Relaxed structures: Fm-3m TiC(100) on F-43m CdS(110)

8 cells of TiC(100) on 3 of CdS(110), with [011] along [001]; the film is strained by +1.6% and −4.2% in the plane and +0.7% along its normal. The learned potential PET-MAD placed the film on the substrate, for up to three pairs of terminations. DFT then relaxed up to 6 Å on each side of the interface, with the rest of the substrate held and the rest of the film rigid, and the same atoms of each slab alone.

The interface (48 C, 33 Cd, 33 S and 48 Ti atoms), relaxed in r2SCAN+rVV10:
162
Lattice="0 5.862 0 -12.4352 0 0 0 0 48" pbc="T T F"
S -10.355 1.59 6.915
S -6.21 1.59 6.915
S -2.065 1.59 6.915
Cd -12.429 0.443 7.564
Cd -8.283 0.443 7.564
Cd -4.138 0.443 7.564
Cd -10.358 2.965 9.012
Cd -6.213 2.965 9.012
Cd -2.067 2.965 9.012
S -12.43 4.418 9.181
S -8.285 4.418 9.181
S -4.14 4.418 9.181
Cd -12.432 0.048 11.247
Cd -8.287 0.048 11.247
Cd -4.142 0.048 11.247
S -10.359 1.511 11.153
S -6.214 1.511 11.153
S -2.069 1.511 11.153
Cd -10.363 2.931 13.257
Cd -6.218 2.931 13.257
Cd -2.072 2.931 13.257
S -8.29 4.396 13.257
S -4.145 4.396 13.257
S 0 4.396 13.257
Cd -8.29 0 15.33
Cd -4.145 0 15.33
Cd 0 0 15.33
S -10.363 1.466 15.33
S -6.218 1.466 15.33
S -2.072 1.466 15.33
Cd -10.363 2.931 17.402
Cd -6.218 2.931 17.402
Cd -2.072 2.931 17.402
S -8.29 4.396 17.402
S -4.145 4.396 17.402
S 0 4.396 17.402
Cd -8.29 0 19.475
Cd -4.145 0 19.475
Cd 0 0 19.475
S -10.363 1.466 19.475
S -6.218 1.466 19.475
S -2.072 1.466 19.475
Cd -10.363 2.931 21.547
Cd -6.218 2.931 21.547
Cd -2.072 2.931 21.547
S -8.29 4.396 21.547
S -4.145 4.396 21.547
S 0 4.396 21.547
S -10.359 1.407 23.542
Cd -8.246 0.015 23.605
Cd -0.038 0.019 23.602
S -6.187 1.467 23.609
S -2.102 1.463 23.605
Cd -4.146 5.82 23.643
Cd -10.36 2.956 25.502
Cd -6.27 2.924 25.695
Cd -2.012 2.931 25.679
S -4.142 4.323 25.717
S -12.409 4.394 25.652
S -8.307 4.39 25.657
Cd -4.126 0.147 27.572
S -6.339 1.368 27.636
S -1.928 1.383 27.626
S -10.361 1.542 27.555
Cd -12.276 5.8 27.718
Cd -8.446 5.803 27.719
Ti -10.378 1.443 30.123
C -11.964 5.787 30.111
C -8.794 5.787 30.112
Ti -7.211 1.434 30.219
Ti -1.113 1.435 30.211
C -11.961 2.885 30.201
C -8.798 2.885 30.204
C -2.645 5.791 30.245
C -5.692 2.904 30.295
C -2.636 2.902 30.291
Ti -10.379 4.333 30.295
Ti -7.24 4.337 30.345
Ti -1.085 4.337 30.34
C -5.684 5.79 30.259
Ti -4.165 1.425 30.371
Ti -4.164 4.341 30.396
C -10.38 1.409 32.357
C -7.276 1.411 32.391
C -4.162 1.414 32.436
C -1.049 1.411 32.388
Ti -11.932 2.866 32.402
Ti -8.829 2.866 32.404
C -7.278 4.35 32.41
C -10.38 4.351 32.363
C -1.048 4.35 32.406
Ti -11.932 5.823 32.401
Ti -8.829 5.823 32.404
Ti -5.725 2.875 32.462
Ti -2.6 2.875 32.46
C -4.162 4.348 32.455
Ti -5.725 5.816 32.461
Ti -2.6 5.816 32.459
Ti -10.381 1.415 34.577
Ti -7.279 1.414 34.593
Ti -4.162 1.414 34.609
Ti -1.046 1.414 34.591
C -11.929 2.88 34.569
C -8.832 2.88 34.571
C -5.723 2.879 34.593
C -2.602 2.879 34.592
Ti -10.381 4.346 34.582
Ti -7.285 4.346 34.593
Ti -4.162 4.346 34.599
Ti -1.04 4.346 34.592
C -11.93 5.81 34.564
C -8.832 5.81 34.565
C -5.723 5.812 34.59
C -2.602 5.812 34.589
C -10.38 1.413 36.767
C -7.271 1.413 36.767
C -4.162 1.413 36.767
C -1.054 1.413 36.767
Ti -11.935 2.881 36.756
Ti -8.826 2.881 36.756
Ti -5.717 2.881 36.756
Ti -2.608 2.881 36.756
C -10.38 4.344 36.767
C -7.271 4.344 36.767
C -4.162 4.344 36.767
C -1.054 4.344 36.767
Ti -11.935 5.812 36.756
Ti -8.826 5.812 36.756
Ti -5.717 5.812 36.756
Ti -2.608 5.812 36.756
Ti -10.38 1.416 38.91
Ti -7.272 1.416 38.91
Ti -4.163 1.416 38.91
Ti -1.054 1.416 38.91
C -11.935 2.879 38.931
C -8.827 2.879 38.931
C -5.718 2.879 38.931
C -2.609 2.879 38.931
Ti -10.38 4.347 38.91
Ti -7.272 4.347 38.91
Ti -4.163 4.347 38.91
Ti -1.054 4.347 38.91
C -11.935 5.81 38.931
C -8.827 5.81 38.931
C -5.718 5.81 38.931
C -2.609 5.81 38.931
Ti -11.935 2.88 41.013
Ti -8.826 2.88 41.013
Ti -5.717 2.88 41.013
Ti -2.608 2.88 41.013
Ti -11.935 5.811 41.013
Ti -8.826 5.811 41.013
Ti -5.717 5.811 41.013
Ti -2.608 5.811 41.013
C -10.38 1.414 41.12
C -7.271 1.414 41.12
C -4.163 1.414 41.12
C -1.054 1.414 41.12
C -10.38 4.345 41.12
C -7.271 4.345 41.12
C -4.163 4.345 41.12
C -1.054 4.345 41.12

The strained slab of Fm-3m TiC(100) alone (48 C and 48 Ti atoms), relaxed in r2SCAN+rVV10:
96
Lattice="0 5.862 0 -12.4352 0 0 0 0 24" pbc="T T F"
C -11.933 2.888 6.536
C -8.825 2.888 6.536
C -5.716 2.888 6.536
C -2.607 2.888 6.536
C -11.933 5.819 6.536
C -8.825 5.819 6.536
C -5.716 5.819 6.536
C -2.607 5.819 6.536
Ti -10.379 1.423 6.64
Ti -7.27 1.423 6.64
Ti -4.161 1.423 6.64
Ti -1.052 1.423 6.64
Ti -10.379 4.354 6.64
Ti -7.27 4.354 6.64
Ti -4.161 4.354 6.64
Ti -1.052 4.354 6.64
C -10.379 1.422 8.729
C -7.27 1.422 8.729
C -4.161 1.422 8.729
C -1.052 1.422 8.729
C -10.379 4.353 8.729
C -7.27 4.354 8.729
C -4.161 4.353 8.729
C -1.052 4.353 8.729
Ti -11.933 2.888 8.763
Ti -8.824 2.888 8.763
Ti -5.716 2.888 8.763
Ti -2.607 2.888 8.763
Ti -11.933 5.819 8.763
Ti -8.824 5.819 8.763
Ti -5.716 5.819 8.763
Ti -2.607 5.819 8.763
Ti -10.379 1.422 10.92
Ti -7.27 1.422 10.92
Ti -4.161 1.422 10.92
Ti -1.052 1.422 10.92
C -11.933 2.888 10.905
C -8.824 2.888 10.904
C -5.716 2.888 10.904
C -2.607 2.888 10.904
Ti -10.379 4.353 10.92
Ti -7.27 4.353 10.92
Ti -4.161 4.353 10.92
Ti -1.052 4.353 10.92
C -11.933 5.819 10.904
C -8.824 5.819 10.904
C -5.716 5.819 10.904
C -2.607 5.819 10.904
C -10.379 1.421 13.092
C -7.27 1.421 13.092
C -4.161 1.421 13.092
C -1.052 1.421 13.092
Ti -11.933 2.889 13.082
Ti -8.824 2.889 13.082
Ti -5.716 2.889 13.082
Ti -2.607 2.889 13.082
C -10.379 4.352 13.092
C -7.27 4.352 13.092
C -4.161 4.352 13.092
C -1.052 4.352 13.092
Ti -11.933 5.82 13.082
Ti -8.824 5.82 13.082
Ti -5.716 5.82 13.082
Ti -2.607 5.82 13.082
Ti -10.379 1.424 15.236
Ti -7.27 1.424 15.236
Ti -4.161 1.424 15.236
Ti -1.052 1.424 15.236
Ti -10.379 4.355 15.236
Ti -7.27 4.355 15.236
Ti -4.161 4.355 15.236
Ti -1.052 4.355 15.236
C -11.934 2.887 15.257
C -8.825 2.887 15.257
C -5.716 2.887 15.257
C -2.607 2.887 15.257
C -11.934 5.818 15.257
C -8.825 5.818 15.257
C -5.716 5.818 15.257
C -2.607 5.818 15.257
Ti -11.933 2.888 17.339
Ti -8.824 2.888 17.339
Ti -5.716 2.888 17.339
Ti -2.607 2.888 17.339
Ti -11.933 5.819 17.339
Ti -8.824 5.819 17.339
Ti -5.716 5.819 17.339
Ti -2.607 5.819 17.339
C -10.379 1.422 17.446
C -7.27 1.422 17.446
C -4.161 1.422 17.446
C -1.052 1.422 17.446
C -10.379 4.353 17.446
C -7.27 4.353 17.446
C -4.161 4.353 17.446
C -1.052 4.353 17.446
